Relaxed structures from a DFT study of Cl on O's site in amorphous In-Ga-Zn oxide (In:Ga:Zn = 1:3:2)

They can include metastable forms and reference structures, such as a clean host or a free molecule. Learned potentials proposed many of the starting structures, and made any amorphous part.

A periodic cell (ClGa36In12O95Zn24, charge +1), relaxed in r2SCAN:
168
Lattice="12.8171 0 0 0 12.8171 0 0 0 12.8171" pbc="T T T"
O 2.803 3.361 0.049
O 0.001 0.492 0.079
Ga 3.29 10.21 0.165
O 12.517 10.803 0.401
O 2.909 12 0.447
O 4.95 9.412 0.522
Ga 0.072 5.146 0.635
O 11.78 6.614 0.696
Ga 2.922 5.117 0.759
O 6.36 6.88 0.825
Ga 9.699 0.592 0.914
Zn 4.552 7.555 0.926
O 12.57 3.299 1.02
O 6.03 12.219 0.991
In 0.281 8.904 1.121
Ga 9.401 9.141 1.19
Ga 4.255 2.669 1.256
Cl 9.689 4.257 1.419
Zn 7.394 3.618 1.615
O 9.1 7.357 1.624
O 2.353 9.487 1.616
Zn 6.232 10.33 1.586
O 8.311 1.383 1.715
Ga 12.539 12.174 1.703
O 4.293 4.495 1.835
O 1.448 5.455 1.79
O 11.064 9.168 2.017
O 8.104 10.108 2.046
Zn 2.7 0.069 2.146
Ga 6.697 0.69 2.096
O 10.81 12.71 2.243
O 5.96 2.443 2.26
Ga 7.456 6.905 2.298
O 3.749 6.977 2.537
O 0.779 0.643 2.639
Ga 0.157 2.373 2.606
In 10.99 7.003 2.628
O 3.492 1.717 2.667
O 7.244 5.169 2.926
O 0.397 7.807 2.913
O 4.963 10.459 3.11
Ga 3.146 10.181 3.224
O 0.072 11.019 3.233
O 11.699 5.194 3.326
Ga 2.171 7.508 3.301
O 11.29 2.248 3.452
Ga 10.499 3.873 3.454
Ga 4.175 5.415 3.524
Zn 0.732 5.158 3.705
O 6.098 0.372 3.823
O 7.297 8.064 3.754
O 2.685 11.854 3.826
O 1.045 3.284 3.889
Ga 8.212 9.685 3.886
Ga 10.802 0.522 4.016
In 11.476 9.72 4.077
Ga 5.513 2.174 4.184
O 2.379 5.948 4.441
O 10.437 7.828 4.421
O 2.646 8.902 4.402
O 4.303 3.701 4.525
Ga 5.563 11.528 4.47
In 2.705 2.363 4.596
Ga 7.596 4.728 4.643
O 9.668 10.574 4.619
Ga 0.886 12.143 4.553
O 9.396 4.081 4.869
O 5.116 6.139 4.946
O 7.155 10.766 4.935
O 9.285 0.658 5.006
O 6.956 3.012 4.994
O 12.043 12.804 5.239
Zn 6.463 7.476 5.382
O 1.682 0.875 5.544
O 4.529 1.394 5.82
O 0.077 5.871 5.804
Zn 11.581 7.394 5.859
O 12.401 9.164 5.903
In 8.714 2.352 6.013
Zn 1.581 9.231 5.962
O 7.493 5.857 6.051
O 4.727 11.272 6.07
In 8.605 11.804 6.091
O 1.341 11.14 6.211
Ga 1.867 6.044 6.252
In 3.09 12.403 6.435
In 4.751 4.852 6.503
Zn 12.734 1.142 6.768
O 2.633 4.462 6.892
O 2.222 7.666 7.005
O 6.475 8.436 7.026
O 7.517 0.96 7.098
In 11.848 4.66 7.07
Ga 5.748 1.691 7.192
O 11.4 2.658 7.183
Zn 8.94 5.606 7.215
Zn 5.688 10.159 7.303
Zn 12.3 10.587 7.298
O 10.696 6.487 7.464
O 5.764 3.498 7.605
O 10.237 11.157 7.634
O 8.956 3.608 7.677
O 7.437 11.029 7.768
O 1.341 1.803 8.095
O 4.639 6.349 8.155
O 12.533 12.502 8.301
Ga 1.811 3.549 8.354
Ga 3.383 7.804 8.427
O 3.012 12.301 8.52
O 0.372 4.683 8.604
In 6.532 7.202 8.612
O 4.068 9.53 8.598
Ga 8.867 10.263 8.603
Ga 10.245 2.721 8.711
O 12.284 9.089 8.748
O 5.571 1.007 8.875
Zn 7.065 3.967 8.936
O 7.95 5.737 8.94
Ga 11.006 7.81 8.902
Ga 1.345 0.18 9.144
O 9.865 0.995 9.099
O 9.246 8.571 9.174
Ga 10.826 12.227 9.164
In 7.649 0.57 9.287
Zn 4 0.738 9.811
O 2.878 3.722 9.845
O 2.664 6.874 9.843
Zn 3.97 5.362 9.949
Ga 3.342 10.771 9.874
O 8.933 11.564 9.948
O 7.658 2.566 10.142
Zn 9.49 5.557 10.117
O 10.414 3.84 10.195
O 11.23 6.579 10.261
O 1.54 11.317 10.338
Zn 12.408 4.78 10.379
Zn 0.256 9.82 10.377
O 11.586 11.237 10.54
O 5.655 4.713 10.596
O 6.348 7.659 10.612
O 2.255 1.073 10.698
O 4.533 11.927 10.856
Zn 8.332 8.433 11.021
O 0.184 2.913 11.065
Ga 2.04 2.869 11.26
O 3.447 9.492 11.274
O 7.117 0.165 11.362
Zn 6.104 2.94 11.395
Zn 5.446 9.178 11.417
Ga 1.833 7.083 11.46
Zn 8.989 2.941 11.554
O 8.818 6.612 11.605
Ga 8.109 11.485 11.622
O 0.836 5.477 11.771
O 7.288 9.897 11.76
In 6.845 5.891 11.89
O 0.733 8.516 11.862
Zn 1.505 12.481 11.991
Zn 10.68 7.167 12.083
Ga 5.428 0.008 12.176
O 10.078 9.145 12.248
Ga 10.991 10.82 12.173
O 10.289 1.791 12.433
Ga 12.107 2.105 12.426
O 4.982 1.798 12.49
O 7.464 3.903 12.52
O 3.318 6.56 12.512
O 9.527 11.796 12.792

A periodic cell (ClGa36In12O95Zn24, charge +1), relaxed in HSE06:
168
Lattice="12.8171 0 0 0 12.8171 0 0 0 12.8171" pbc="T T T"
O 2.811 3.366 0.04
O 12.807 0.482 0.075
Ga 3.303 10.208 0.164
O 12.491 10.807 0.412
O 2.894 11.984 0.437
O 4.955 9.399 0.519
Ga 0.072 5.13 0.636
O 11.74 6.551 0.692
Ga 2.917 5.11 0.766
O 6.368 6.868 0.831
Ga 9.684 0.595 0.913
Zn 4.56 7.543 0.941
O 12.566 3.287 1.025
O 6.018 12.231 0.983
In 0.296 8.935 1.126
Ga 9.409 9.121 1.198
Ga 4.251 2.668 1.254
Cl 9.689 4.237 1.448
Zn 7.388 3.62 1.623
O 9.108 7.348 1.641
O 2.361 9.491 1.61
Zn 6.224 10.345 1.577
O 8.292 1.371 1.711
Ga 12.512 12.177 1.71
O 4.275 4.484 1.848
O 1.443 5.426 1.794
O 11.075 9.151 2.014
O 8.103 10.089 2.03
Zn 2.674 0.051 2.132
Ga 6.675 0.7 2.092
O 10.792 12.726 2.25
O 5.948 2.447 2.272
Ga 7.463 6.897 2.302
O 3.75 6.959 2.549
O 0.762 0.638 2.628
O 3.469 1.7 2.63
Ga 0.147 2.364 2.606
In 11.011 6.991 2.616
O 7.255 5.167 2.932
O 0.414 7.791 2.866
O 4.952 10.468 3.103
Ga 3.144 10.17 3.221
O 0.035 11.025 3.246
Ga 2.172 7.493 3.294
O 11.694 5.195 3.356
O 11.292 2.25 3.461
Ga 10.504 3.871 3.474
Ga 4.16 5.393 3.535
Zn 0.735 5.13 3.706
O 7.285 8.065 3.748
O 6.069 0.38 3.811
O 2.659 11.835 3.806
O 1.05 3.26 3.885
Ga 8.188 9.686 3.867
Ga 10.807 0.534 4.026
In 11.459 9.706 4.073
Ga 5.518 2.173 4.206
O 2.373 5.944 4.443
O 10.468 7.812 4.402
O 2.632 8.891 4.388
In 2.704 2.318 4.544
O 4.278 3.666 4.53
Ga 5.548 11.538 4.46
Ga 7.605 4.716 4.641
O 9.653 10.536 4.623
Ga 0.882 12.129 4.562
O 9.387 4.045 4.873
O 7.154 10.804 4.885
O 9.303 0.65 5.041
O 6.956 3.01 5.004
O 5.12 6.084 4.955
O 12.058 0.014 5.239
Zn 6.457 7.447 5.374
O 1.712 0.858 5.535
O 4.552 1.377 5.837
O 0.088 5.867 5.823
Zn 11.591 7.388 5.853
O 12.4 9.166 5.888
In 8.697 2.341 6.023
O 7.53 5.869 6.018
Zn 1.581 9.228 5.957
O 4.712 11.26 6.053
In 8.612 11.781 6.068
O 1.344 11.139 6.215
Ga 1.873 6.054 6.253
In 3.092 12.395 6.442
In 4.725 4.832 6.516
Zn 12.742 1.157 6.776
O 2.635 4.487 6.915
O 2.229 7.669 7.009
O 6.413 8.394 7.025
O 7.522 0.964 7.129
In 11.874 4.683 7.104
Ga 5.755 1.691 7.208
O 11.43 2.697 7.215
Zn 8.946 5.598 7.203
Zn 5.683 10.14 7.28
Zn 12.296 10.579 7.298
O 10.708 6.487 7.469
O 5.774 3.505 7.595
O 10.261 11.175 7.636
O 8.964 3.599 7.671
O 7.472 10.956 7.683
O 1.362 1.814 8.086
O 4.625 6.34 8.166
O 12.542 12.526 8.317
Ga 1.82 3.556 8.361
Ga 3.378 7.806 8.437
O 3.016 12.31 8.516
O 0.391 4.69 8.625
In 6.51 7.186 8.614
O 4.054 9.534 8.605
Ga 8.889 10.279 8.587
Ga 10.255 2.737 8.715
O 12.3 9.085 8.743
O 5.588 1.043 8.902
Zn 7.066 3.979 8.935
O 7.95 5.751 8.918
Ga 11.014 7.82 8.901
Ga 1.355 0.195 9.141
O 9.886 1.017 9.122
O 9.273 8.598 9.171
Ga 10.836 12.246 9.159
In 7.669 0.629 9.309
Zn 4.003 0.735 9.804
O 2.88 3.722 9.851
O 2.672 6.892 9.865
Ga 3.342 10.779 9.879
O 8.894 11.599 9.909
Zn 3.968 5.362 9.954
Zn 9.491 5.581 10.1
O 7.676 2.598 10.155
O 10.415 3.862 10.192
O 11.228 6.595 10.258
O 1.541 11.321 10.327
Zn 12.41 4.785 10.389
Zn 0.255 9.825 10.377
O 11.553 11.22 10.532
O 5.668 4.737 10.607
O 6.355 7.662 10.601
O 2.244 1.08 10.691
O 4.531 11.943 10.859
Zn 8.333 8.443 11.001
O 0.185 2.918 11.086
Ga 2.038 2.872 11.261
O 3.459 9.51 11.275
O 7.121 0.181 11.362
Zn 6.121 2.968 11.41
Zn 5.454 9.184 11.41
Ga 1.831 7.083 11.477
Zn 9.007 2.971 11.568
O 8.81 6.622 11.593
Ga 8.109 11.499 11.596
O 7.29 9.916 11.723
O 0.834 5.484 11.782
In 6.855 5.906 11.894
O 0.733 8.517 11.881
Zn 1.503 12.486 11.984
Zn 10.674 7.167 12.084
Ga 5.437 0.025 12.167
Ga 10.978 10.82 12.174
O 10.072 9.148 12.258
O 10.289 1.801 12.449
Ga 12.106 2.098 12.434
O 4.996 1.812 12.493
O 7.477 3.93 12.531
O 3.305 6.56 12.535
O 9.522 11.813 12.769

A periodic cell (ClGa36In12O95Zn24, charge -1), relaxed in r2SCAN:
168
Lattice="12.8171 0 0 0 12.8171 0 0 0 12.8171" pbc="T T T"
O 9.52 11.782 0.003
O 12.8 0.398 0.073
Ga 3.232 10.201 0.125
Cl 10.33 4.668 0.286
O 2.901 12.002 0.39
O 4.891 9.424 0.517
O 12.491 10.721 0.466
Ga 12.697 5.146 0.684
O 11.938 6.938 0.732
Ga 2.812 5.076 0.783
O 6.323 7.045 0.782
Ga 9.7 0.58 0.943
Zn 4.442 7.567 0.912
O 12.744 3.194 0.998
O 6.006 12.204 1.004
In 0.274 8.796 1.145
Ga 4.271 2.687 1.209
Ga 9.377 9.091 1.237
O 2.333 9.467 1.582
Zn 6.209 10.297 1.574
O 8.278 1.406 1.694
Zn 7.546 3.466 1.728
O 4.281 4.487 1.748
O 9.06 7.288 1.679
Ga 12.507 12.128 1.734
O 1.341 5.423 1.789
Zn 2.609 0.093 2.07
Ga 6.648 0.694 2.094
O 11.004 9.186 2.103
O 8.079 10.09 2.056
O 5.946 2.437 2.327
Ga 7.35 6.977 2.294
O 10.768 12.659 2.281
O 3.336 1.78 2.507
O 3.838 6.93 2.596
O 0.687 0.657 2.675
Ga 0.025 2.404 2.654
In 11.005 7.028 2.675
O 6.707 5.305 2.938
O 11.586 5.068 2.969
O 0.452 7.799 3.021
O 4.952 10.421 3.096
Ga 3.124 10.152 3.183
O 11.064 2.315 3.283
O 0.067 11.024 3.28
Ga 4.699 5.406 3.379
Ga 2.244 7.403 3.413
Ga 10.205 3.972 3.521
Zn 0.586 5.188 3.711
O 2.689 11.852 3.712
O 6.081 0.349 3.821
O 7.253 8.11 3.76
Ga 8.194 9.705 3.908
Ga 10.793 0.602 4.008
O 0.874 3.288 3.997
In 11.478 9.725 4.126
Ga 5.682 2.162 4.326
Ga 7.889 4.624 4.262
In 2.705 2.509 4.407
O 2.689 8.897 4.412
Ga 5.527 11.502 4.446
O 4.45 3.668 4.496
O 2.272 5.885 4.481
O 10.473 7.815 4.476
Ga 0.932 12.224 4.508
O 9.651 10.545 4.687
O 7.245 2.977 4.932
O 7.142 10.81 4.924
O 9.307 0.667 5.053
O 5.003 6.201 5.056
O 12.099 0.115 5.195
O 1.844 0.95 5.425
O 10.136 4.072 5.427
Zn 6.552 7.317 5.379
O 7.78 5.785 5.654
O 12.79 5.835 5.754
O 4.722 1.395 5.907
Zn 1.6 9.286 5.942
Zn 11.575 7.41 5.961
O 12.416 9.195 5.951
O 4.687 11.227 6.04
In 8.933 2.386 6.142
In 8.587 11.828 6.114
Ga 1.756 6.028 6.24
O 1.388 11.22 6.172
In 3.147 12.495 6.415
In 4.656 4.823 6.504
Zn 12.709 1.092 6.799
O 2.564 4.447 6.885
In 11.67 4.493 6.85
O 2.131 7.651 7.017
O 6.5 8.344 6.996
Zn 8.934 5.575 7.103
O 7.643 0.989 7.23
Zn 5.685 10.068 7.203
Ga 5.88 1.738 7.29
O 11.334 2.437 7.297
Zn 12.296 10.581 7.35
O 10.662 6.514 7.501
O 5.855 3.572 7.575
O 7.411 10.948 7.705
O 10.22 11.201 7.672
O 8.95 3.582 7.852
O 1.359 1.737 8.04
O 4.585 6.316 8.191
Ga 1.697 3.527 8.305
O 12.539 12.439 8.331
Ga 3.304 7.757 8.433
O 0.179 4.561 8.478
O 3.078 12.312 8.504
O 4.038 9.478 8.557
Ga 8.838 10.276 8.597
In 6.457 7.21 8.653
Ga 10.302 2.694 8.833
O 7.937 5.791 8.824
O 12.264 9.093 8.763
Ga 10.979 7.809 8.903
O 5.654 1.155 9.005
Zn 7.143 3.978 8.963
Ga 1.377 0.149 9.124
O 9.235 8.61 9.201
Ga 10.831 12.207 9.228
O 9.921 0.996 9.349
In 7.734 0.683 9.432
Zn 4.034 0.752 9.809
O 2.782 3.736 9.786
Ga 3.369 10.764 9.827
O 2.607 6.819 9.86
Zn 3.954 5.315 9.962
Zn 9.473 5.612 10.037
O 8.877 11.558 9.958
O 10.442 3.909 10.199
O 7.737 2.671 10.298
Zn 12.346 4.752 10.337
O 11.206 6.621 10.289
O 1.555 11.309 10.29
Zn 0.257 9.798 10.39
O 6.292 7.665 10.631
O 11.566 11.189 10.591
O 2.274 1.064 10.671
O 5.658 4.717 10.666
O 4.573 11.928 10.821
O 0.151 2.82 11.017
Zn 8.311 8.476 11.017
Ga 1.996 2.865 11.224
O 3.456 9.512 11.232
O 7.142 0.183 11.44
Zn 5.426 9.187 11.434
Zn 6.184 2.977 11.503
O 8.752 6.659 11.528
Ga 1.733 7.015 11.463
Zn 9.12 3.103 11.681
Ga 8.108 11.476 11.652
O 0.699 5.445 11.787
O 0.79 8.551 11.836
O 7.253 9.91 11.793
Zn 1.488 12.472 11.948
In 6.835 5.914 11.953
Zn 10.64 7.106 12.129
Ga 10.979 10.77 12.232
Ga 5.425 12.808 12.179
O 10.023 9.126 12.295
O 10.315 1.746 12.48
O 5.032 1.791 12.51
Ga 12.138 2.058 12.457
O 3.202 6.551 12.559
O 7.484 3.967 12.714
O 2.836 3.38 12.768

A periodic cell (ClGa36In12O95Zn24, charge -1), relaxed in HSE06:
168
Lattice="12.8171 0 0 0 12.8171 0 0 0 12.8171" pbc="T T T"
O 12.781 0.386 0.065
Ga 3.237 10.192 0.123
Cl 10.34 4.684 0.291
O 2.875 11.979 0.378
O 4.892 9.412 0.516
O 12.474 10.714 0.489
Ga 12.696 5.147 0.675
O 11.939 6.941 0.735
Ga 2.806 5.067 0.785
O 6.326 7.03 0.791
Ga 9.694 0.58 0.948
Zn 4.443 7.555 0.927
O 12.729 3.193 0.992
O 6.001 12.218 0.989
In 0.278 8.793 1.145
Ga 4.279 2.687 1.195
Ga 9.381 9.077 1.249
O 2.339 9.456 1.576
Zn 6.2 10.314 1.565
O 8.267 1.392 1.695
Zn 7.562 3.45 1.725
O 9.06 7.284 1.7
Ga 12.49 12.126 1.746
O 4.265 4.475 1.758
O 1.334 5.403 1.782
O 8.074 10.072 2.049
Zn 2.593 0.077 2.053
Ga 6.63 0.704 2.087
O 11.004 9.176 2.111
O 5.947 2.444 2.325
Ga 7.35 6.975 2.304
O 10.759 12.673 2.291
O 3.338 1.761 2.463
Ga 0.016 2.402 2.641
O 3.842 6.913 2.612
O 0.678 0.659 2.655
In 11.013 7.025 2.669
O 6.701 5.31 2.948
O 11.58 5.075 2.984
O 0.471 7.794 2.998
O 4.948 10.429 3.091
Ga 3.125 10.14 3.174
O 11.066 2.319 3.286
O 0.029 11.042 3.306
Ga 4.705 5.39 3.382
Ga 2.25 7.4 3.418
Ga 10.212 3.972 3.535
Zn 0.591 5.175 3.707
O 2.665 11.83 3.68
O 6.052 0.357 3.803
O 7.244 8.112 3.764
Ga 8.175 9.708 3.899
Ga 10.807 0.615 4.018
O 0.89 3.277 3.967
In 11.468 9.716 4.129
Ga 5.685 2.156 4.345
In 2.704 2.48 4.339
Ga 7.882 4.617 4.26
O 2.691 8.895 4.408
Ga 5.521 11.51 4.437
O 4.433 3.634 4.499
O 2.255 5.895 4.493
O 10.507 7.804 4.468
Ga 0.942 12.222 4.518
O 9.64 10.51 4.697
O 7.249 2.972 4.937
O 7.149 10.852 4.888
O 9.337 0.663 5.089
O 5.008 6.154 5.066
O 12.127 0.155 5.195
O 1.904 0.936 5.391
O 10.145 4.051 5.437
Zn 6.545 7.297 5.38
O 7.803 5.791 5.635
O 12.789 5.821 5.776
O 4.767 1.371 5.928
O 12.42 9.204 5.945
Zn 1.606 9.294 5.939
Zn 11.592 7.408 5.96
O 4.683 11.219 6.025
In 8.928 2.389 6.148
In 8.602 11.814 6.097
Ga 1.748 6.034 6.25
O 1.404 11.231 6.173
In 3.162 12.494 6.417
In 4.63 4.803 6.514
Zn 12.678 1.093 6.828
O 2.56 4.47 6.911
In 11.661 4.495 6.861
O 2.128 7.653 7.025
O 6.466 8.317 7.004
Zn 8.933 5.591 7.098
Zn 5.687 10.058 7.189
O 7.66 1.005 7.258
Ga 5.898 1.74 7.308
O 11.333 2.456 7.324
Zn 12.282 10.57 7.359
O 10.664 6.522 7.503
O 5.85 3.578 7.572
O 7.442 10.914 7.652
O 10.236 11.211 7.679
O 8.955 3.588 7.848
O 1.361 1.737 8.023
O 4.572 6.314 8.198
Ga 1.687 3.525 8.304
Ga 3.297 7.759 8.441
O 12.54 12.446 8.351
O 0.17 4.551 8.479
O 3.082 12.32 8.496
O 4.025 9.479 8.563
Ga 8.852 10.286 8.587
In 6.435 7.193 8.657
Ga 10.291 2.701 8.845
O 7.932 5.802 8.814
O 12.266 9.087 8.765
Zn 7.158 3.982 8.944
Ga 10.976 7.814 8.904
O 5.668 1.176 9.025
Ga 1.385 0.153 9.115
O 9.248 8.629 9.2
Ga 10.833 12.213 9.239
In 7.748 0.713 9.444
O 9.932 1.003 9.371
Zn 4.036 0.746 9.798
O 2.769 3.734 9.783
Ga 3.369 10.769 9.829
O 2.611 6.832 9.876
O 8.863 11.573 9.936
Zn 3.944 5.311 9.964
Zn 9.468 5.625 10.036
O 10.434 3.919 10.202
O 7.748 2.689 10.296
Zn 12.341 4.75 10.337
O 11.195 6.632 10.287
O 1.559 11.31 10.275
Zn 0.258 9.8 10.39
O 6.302 7.672 10.622
O 11.549 11.176 10.598
O 2.263 1.066 10.658
O 5.655 4.744 10.687
O 4.573 11.941 10.821
O 0.151 2.82 11.029
Zn 8.31 8.477 11.006
Ga 1.991 2.863 11.22
O 3.467 9.526 11.232
O 7.155 0.188 11.432
Zn 5.433 9.189 11.433
Zn 6.195 3.003 11.5
O 8.743 6.66 11.531
Ga 1.732 7.016 11.473
Ga 8.119 11.482 11.637
Zn 9.127 3.117 11.692
O 0.688 5.455 11.785
O 0.794 8.553 11.845
O 7.259 9.924 11.769
Zn 1.48 12.474 11.938
In 6.839 5.923 11.96
Zn 10.639 7.109 12.13
Ga 5.443 0.007 12.162
Ga 10.976 10.767 12.245
O 10.018 9.129 12.311
O 5.047 1.802 12.499
O 10.311 1.757 12.502
Ga 12.133 2.051 12.459
O 3.188 6.55 12.578
O 7.495 3.981 12.718
O 2.841 3.383 12.754
O 9.521 11.792 12.81
